Relaxed structures from a DFT study of the gas-phase oxidative addition RhCl(PF3) + HCl → RhHCl2(PF3)

They can include metastable forms and fragments. Learned potentials proposed many of the starting structures.

A free molecule (2 Cl, 3 F, 1 H, 1 P and 1 Rh atoms, singlet), relaxed in ωB97X-D3(BJ):
8
pbc="F F F"
Rh 0.539 -0.424 1.088
Cl 0.22 1.362 2.424
Cl 0.873 -2.452 0.124
F -0.89 1.654 -0.706
P -0.54 0.164 -0.578
F -1.927 -0.479 -0.745
F 0.085 -0.09 -1.956
H 1.641 0.265 0.35

The reactants' complex (2 Cl, 3 F, 1 H, 1 P and 1 Rh atoms, triplet), relaxed in ωB97X-D3(BJ):
8
pbc="F F F"
Rh -0.782 -0.32 0.507
Cl -1.96 -0.23 2.523
F 1.698 0.088 -1.553
P 0.256 -0.488 -1.428
F -0.378 0.188 -2.681
F 0.516 -1.903 -2.028
Cl 0.834 1.53 1.969
H -0.184 1.136 2.691
